Relaxed point defects in Sn2Pd (Pm-3m)

Each is one defect in a periodic cell, named by the atoms that it adds and removes. Nearby atoms may have rearranged, and its site needn't be the most stable one. Unless it was free, the lattice is the bulk crystal's, which may come from another functional.

One Pd vacancy (Pd15Sn32), relaxed in r2SCAN:
47
Lattice="6.4506 -6.4506 -6.4506 6.4506 6.4506 -6.4506 6.4506 6.4506 6.4506" pbc="T T T"
Pd 9.676 0 -9.676
Sn 7.989 -1.539 -7.987
Sn 11.365 1.539 -7.989
Pd 9.676 3.225 -6.451
Sn 4.915 -4.912 -4.912
Sn 8.027 -1.577 -4.874
Sn 4.915 -1.539 -4.912
Sn 7.989 1.536 -4.912
Sn 11.363 1.536 -4.912
Sn 7.989 4.915 -4.912
Sn 11.363 4.915 -4.912
Sn 14.44 4.912 -4.915
Pd 3.225 -3.225 -3.225
Pd 6.449 -3.225 -3.225
Pd 3.225 0 -3.225
Pd 9.676 0.002 -3.225
Pd 3.225 3.225 -3.225
Pd 6.451 3.225 -3.225
Pd 9.676 3.225 -3.225
Pd 12.901 3.225 -3.225
Pd 9.676 6.449 -3.225
Sn 8.027 -1.577 -1.577
Sn 8.027 8.027 -1.577
Sn 11.324 8.027 -1.577
Sn 4.915 -1.539 -1.539
Sn 1.539 1.539 -1.536
Sn 4.912 1.539 -1.536
Sn 7.989 1.536 -1.539
Sn 11.363 1.536 -1.539
Sn 4.912 4.912 -1.536
Sn 7.989 4.915 -1.539
Sn 11.363 4.915 -1.539
Sn 14.437 7.989 -1.539
Pd 3.225 3.225 -0.002
Pd 9.676 3.225 0
Pd 9.676 9.676 0.002
Sn 7.987 1.539 1.539
Sn 7.987 4.912 1.539
Sn 7.989 7.989 1.536
Sn 11.363 7.989 1.536
Sn 11.363 11.363 1.536
Sn 1.577 1.577 1.577
Sn 4.874 1.577 1.577
Sn 4.874 4.874 1.577
Pd 6.453 3.225 3.225
Sn 4.874 4.874 4.874
Sn 7.987 4.912 4.912
